Relaxed structures from a DFT study of a neutral In atom on Si's site in clean Si(001)-2×1

They can include metastable forms and reference structures, such as a clean host or a free molecule. Learned potentials proposed many of the starting structures, and made any amorphous part.

A slab (H32InSi223, net moment 1 μB), relaxed in r2SCAN+rVV10 with the first 64 atoms held:
256
Lattice="15.3748 0 0 0 15.3748 0 0 0 32.5" pbc="T T F"
H 1.133 1.922 6
H 2.711 1.922 6
H 4.977 1.922 6
H 6.554 1.922 6
H 8.82 1.922 6
H 10.398 1.922 6
H 12.664 1.922 6
H 14.242 1.922 6
H 1.133 5.766 6
H 2.711 5.766 6
H 4.977 5.766 6
H 6.554 5.766 6
H 8.82 5.766 6
H 10.398 5.766 6
H 12.664 5.766 6
H 14.242 5.766 6
H 1.133 9.609 6
H 2.711 9.609 6
H 4.977 9.609 6
H 6.554 9.609 6
H 8.82 9.609 6
H 10.398 9.609 6
H 12.664 9.609 6
H 14.242 9.609 6
H 1.133 13.453 6
H 2.711 13.453 6
H 4.977 13.453 6
H 6.554 13.453 6
H 8.82 13.453 6
H 10.398 13.453 6
H 12.664 13.453 6
H 14.242 13.453 6
Si 0 1.922 6.968
Si 3.844 1.922 6.968
Si 7.687 1.922 6.968
Si 11.531 1.922 6.968
Si 0 5.766 6.968
Si 3.844 5.766 6.968
Si 7.687 5.766 6.968
Si 11.531 5.766 6.968
Si 0 9.609 6.968
Si 3.844 9.609 6.968
Si 7.687 9.609 6.968
Si 11.531 9.609 6.968
Si 0 13.453 6.968
Si 3.844 13.453 6.968
Si 7.687 13.453 6.968
Si 11.531 13.453 6.968
Si 0 0 8.327
Si 3.844 0 8.327
Si 7.687 0 8.327
Si 11.531 0 8.327
Si 0 3.844 8.327
Si 3.844 3.844 8.327
Si 7.687 3.844 8.327
Si 11.531 3.844 8.327
Si 0 7.687 8.327
Si 3.844 7.687 8.327
Si 7.687 7.687 8.327
Si 11.531 7.687 8.327
Si 0 11.531 8.327
Si 3.844 11.531 8.327
Si 7.687 11.531 8.327
Si 11.531 11.531 8.327
Si 1.923 0.004 9.683
Si 5.765 0.003 9.691
Si 13.454 0.002 9.691
Si 1.923 3.849 9.684
Si 5.755 3.833 9.674
Si 9.62 3.829 9.668
Si 13.452 3.848 9.692
Si 1.922 7.691 9.685
Si 5.767 7.688 9.692
Si 9.607 7.683 9.688
Si 13.452 7.689 9.693
Si 1.922 11.535 9.683
Si 9.615 11.538 9.677
Si 13.452 11.532 9.693
Si 5.754 11.55 9.674
Si 9.611 15.372 9.683
Si 1.927 1.927 11.041
Si 9.615 1.918 11.043
Si 5.759 5.741 11.028
Si 9.623 5.737 11.018
Si 1.926 5.77 11.044
Si 1.919 9.615 11.042
Si 5.748 9.636 11.027
Si 9.614 9.618 11.035
Si 1.925 13.458 11.04
Si 9.613 13.452 11.047
Si 5.772 1.923 11.057
Si 13.458 1.925 11.054
Si 13.452 5.769 11.06
Si 13.447 9.611 11.06
Si 5.77 13.458 11.059
Si 13.456 13.456 11.055
Si 7.693 5.646 12.319
Si 7.67 9.752 12.328
Si 0.014 1.928 12.409
Si 3.842 1.929 12.408
Si 7.703 1.902 12.413
Si 11.53 1.926 12.41
Si 0.011 5.773 12.41
Si 3.844 5.772 12.408
Si 11.519 5.773 12.416
Si 0.005 9.614 12.411
Si 3.832 9.623 12.408
Si 11.517 9.609 12.422
Si 0.012 13.459 12.409
Si 3.838 13.463 12.409
Si 7.699 13.479 12.416
Si 11.529 13.457 12.411
Si 0.017 0.006 13.771
Si 3.835 0.009 13.771
Si 7.706 0.004 13.78
Si 11.524 0.005 13.771
Si 0.026 3.85 13.77
Si 7.72 3.815 13.759
Si 11.534 3.848 13.772
Si 3.844 3.852 13.769
Si 0.015 7.694 13.773
Si 3.795 7.698 13.77
In 7.733 7.677 13.792
Si 11.553 7.69 13.792
Si 0.022 11.537 13.771
Si 3.839 11.542 13.771
Si 11.531 11.536 13.774
Si 7.712 11.569 13.775
Si 5.768 0.014 15.107
Si 13.457 0.008 15.107
Si 5.785 3.86 15.096
Si 13.47 3.852 15.107
Si 13.475 7.695 15.111
Si 5.774 11.548 15.107
Si 13.467 11.539 15.109
Si 1.926 0.01 15.159
Si 9.618 0.008 15.163
Si 1.937 3.852 15.157
Si 9.627 3.859 15.158
Si 1.902 7.7 15.161
Si 5.615 7.725 15.201
Si 1.932 11.544 15.159
Si 9.625 11.532 15.164
Si 9.748 7.699 15.281
Si 1.934 1.932 16.531
Si 5.779 1.939 16.453
Si 9.628 1.935 16.53
Si 13.467 1.93 16.457
Si 1.94 5.774 16.53
Si 5.778 5.77 16.467
Si 13.474 5.771 16.461
Si 1.935 9.623 16.534
Si 5.757 9.645 16.49
Si 13.468 9.619 16.461
Si 1.932 13.465 16.532
Si 5.775 13.467 16.458
Si 9.626 13.458 16.532
Si 13.465 13.461 16.457
Si 9.67 5.755 16.573
Si 9.665 9.635 16.576
Si 7.664 1.937 17.849
Si 7.675 5.784 17.849
Si 3.896 1.936 17.853
Si 11.588 1.933 17.859
Si 15.35 1.932 17.855
Si 11.613 5.75 17.891
Si 3.892 5.768 17.868
Si 15.356 5.774 17.857
Si 3.878 9.646 17.885
Si 7.669 9.621 17.854
Si 11.609 9.645 17.894
Si 15.35 9.625 17.858
Si 3.892 13.469 17.857
Si 7.662 13.466 17.852
Si 11.586 13.463 17.86
Si 15.347 13.467 17.857
Si 3.942 0.015 19.214
Si 7.672 0.014 19.211
Si 11.635 0.011 19.216
Si 15.357 0.013 19.219
Si 3.891 3.847 19.225
Si 11.603 3.837 19.244
Si 7.625 3.859 19.208
Si 15.309 3.852 19.218
Si 3.949 7.702 19.213
Si 7.677 7.701 19.215
Si 11.644 7.698 19.219
Si 15.362 7.699 19.215
Si 7.622 11.543 19.212
Si 15.305 11.547 19.219
Si 3.881 11.562 19.238
Si 11.6 11.559 19.246
Si 9.659 0.014 20.45
Si 9.665 7.7 20.45
Si 1.97 0.015 20.455
Si 1.904 3.853 20.459
Si 9.598 3.855 20.453
Si 1.973 7.701 20.454
Si 9.595 11.546 20.455
Si 1.896 11.555 20.468
Si 5.814 0.016 20.687
Si 13.503 0.014 20.697
Si 13.454 3.846 20.713
Si 5.757 3.857 20.688
Si 5.817 7.702 20.689
Si 13.508 7.7 20.697
Si 5.755 11.548 20.692
Si 13.451 11.555 20.715
Si 1.942 1.932 21.793
Si 9.628 1.933 21.787
Si 1.944 5.777 21.788
Si 9.63 5.779 21.783
Si 1.942 9.624 21.788
Si 9.63 9.621 21.784
Si 1.936 13.474 21.799
Si 9.627 13.469 21.787
Si 5.788 1.937 22.091
Si 13.48 1.927 22.112
Si 5.788 5.78 22.091
Si 13.478 5.778 22.102
Si 5.787 9.624 22.091
Si 13.478 9.622 22.102
Si 5.787 13.469 22.094
Si 13.48 13.475 22.113
Si 3.758 1.835 23.333
Si 11.439 1.829 23.336
Si 0.137 2.039 23.348
Si 7.818 2.043 23.335
Si 0.136 5.673 23.339
Si 7.82 5.674 23.331
Si 3.756 5.887 23.334
Si 11.44 5.887 23.332
Si 3.755 9.521 23.333
Si 11.44 9.515 23.333
Si 0.134 9.729 23.34
Si 7.819 9.728 23.332
Si 7.817 13.365 23.335
Si 3.757 13.576 23.336
Si 11.438 13.578 23.336
Si 0.132 13.367 23.355
Si 1.027 0.016 24.086
Si 8.699 0.017 24.073
Si 2.875 3.861 24.075
Si 10.554 3.859 24.065
Si 1.023 7.701 24.072
Si 8.702 7.701 24.072
Si 2.874 11.548 24.074
Si 10.557 11.546 24.064
Si 3.251 0.018 24.792
Si 10.92 0.016 24.794
Si 0.655 3.859 24.796
Si 8.335 3.86 24.789
Si 3.243 7.704 24.789
Si 10.924 7.701 24.792
Si 0.654 11.543 24.798
Si 8.337 11.545 24.783
